Relaxed surfaces of VIr3 (Pm-3m)

Miller indices refer to the conventional cell with roughly a = 3.8 Å. A slab's termination, or an adsorbate's site, needn't be the most stable one. Unless it was free, the lattice is the bulk crystal's, which may come from another functional.

A (111) slab with H added as an adsorbate (HIr12V4), relaxed in RPBE with the first 8 atoms held:
17
Lattice="5.4465 0 0 2.7233 4.7168 0 0 0 21.2306" pbc="T T F"
Ir 4.113 2.375 6.073
Ir 6.78 2.375 6.073
Ir 5.447 4.684 6.073
V 0 0 6.18
V 5.447 3.145 8.097
Ir 1.357 0.784 8.263
Ir 4.089 0.784 8.263
Ir 2.723 3.15 8.263
Ir 5.447 1.569 10.473
Ir 4.082 3.936 10.472
Ir 6.811 3.936 10.472
V 2.723 1.557 10.64
V 5.447 0.039 12.544
Ir 2.723 0.03 12.65
Ir 1.373 2.329 12.677
Ir 4.074 2.329 12.677
H 2.723 2.957 13.747

A (111) slab with H added as an adsorbate (HIr12V4), relaxed in RPBE with the first 8 atoms held:
17
Lattice="5.4465 0 0 2.7233 4.7168 0 0 0 21.2306" pbc="T T F"
Ir 4.113 2.375 6.073
Ir 6.78 2.375 6.073
Ir 5.447 4.684 6.073
V 0 0 6.18
V 5.447 3.145 8.097
Ir 1.357 0.784 8.263
Ir 4.089 0.784 8.263
Ir 2.723 3.15 8.263
Ir 5.457 1.567 10.474
Ir 4.094 3.926 10.453
Ir 6.819 3.924 10.474
V 2.712 1.579 10.615
V 5.412 0.02 12.551
Ir 1.4 2.336 12.639
Ir 2.778 0.047 12.683
Ir 4.072 2.288 12.683
H 4.228 3.848 13.631

A (111) slab with H added as an adsorbate (HIr12V4), relaxed in RPBE with the first 8 atoms held:
17
Lattice="5.4465 0 0 2.7233 4.7168 0 0 0 21.2306" pbc="T T F"
Ir 4.113 2.375 6.073
Ir 6.78 2.375 6.073
Ir 5.447 4.684 6.073
V 0 0 6.18
V 5.447 3.145 8.097
Ir 1.357 0.784 8.263
Ir 4.089 0.784 8.263
Ir 2.723 3.15 8.263
Ir 5.447 1.566 10.472
Ir 4.08 3.934 10.472
Ir 6.813 3.934 10.472
V 2.723 1.572 10.631
V 0 0 12.526
Ir 2.723 0.018 12.669
Ir 1.377 2.35 12.669
Ir 4.07 2.35 12.669
H 2.723 1.572 13.766

A (111) slab with H added as an adsorbate (HIr12V4), relaxed in RPBE with the first 8 atoms held:
17
Lattice="5.4465 0 0 2.7233 4.7168 0 0 0 21.2306" pbc="T T F"
Ir 4.113 2.375 6.073
Ir 6.78 2.375 6.073
Ir 5.447 4.684 6.073
V 0 0 6.18
V 5.447 3.145 8.097
Ir 1.357 0.784 8.263
Ir 4.089 0.784 8.263
Ir 2.723 3.15 8.263
Ir 5.451 1.561 10.477
Ir 4.077 3.94 10.477
Ir 6.814 3.934 10.475
V 2.698 1.558 10.654
V 0 0 12.548
Ir 2.701 0.015 12.649
Ir 1.364 2.332 12.649
Ir 4.056 2.342 12.722
H 3.66 2.113 14.278

A (111) slab with OH added as an adsorbate (HIr12OV4), relaxed in RPBE with the first 8 atoms held:
18
Lattice="5.4465 0 0 2.7233 4.7168 0 0 0 21.2306" pbc="T T F"
Ir 4.113 2.375 6.073
Ir 6.78 2.375 6.073
Ir 5.447 4.684 6.073
V 0 0 6.18
V 5.447 3.145 8.097
Ir 1.357 0.784 8.263
Ir 4.089 0.784 8.263
Ir 2.723 3.15 8.263
Ir 5.453 1.571 10.456
Ir 4.087 3.936 10.455
Ir 6.835 3.947 10.483
V 2.717 1.571 10.565
Ir 2.705 0.033 12.608
Ir 1.382 2.331 12.609
Ir 4.052 2.34 12.602
V 2.722 4.714 12.849
O 8.105 4.698 14.658
H 7.346 4.364 15.166

A (111) slab with OH added as an adsorbate (HIr12OV4), relaxed in RPBE with the first 8 atoms held:
18
Lattice="5.4465 0 0 2.7233 4.7168 0 0 0 21.2306" pbc="T T F"
Ir 4.113 2.375 6.073
Ir 6.78 2.375 6.073
Ir 5.447 4.684 6.073
V 0 0 6.18
V 5.447 3.145 8.097
Ir 1.357 0.784 8.263
Ir 4.089 0.784 8.263
Ir 2.723 3.15 8.263
Ir 5.462 1.553 10.468
Ir 4.064 3.925 10.466
Ir 6.792 3.958 10.49
V 2.732 1.556 10.585
Ir 4.103 2.265 12.607
Ir 1.435 2.382 12.596
V 5.429 0.041 12.691
Ir 5.426 4.706 12.671
O 1.004 0.094 14.349
H 3.745 3.974 14.854
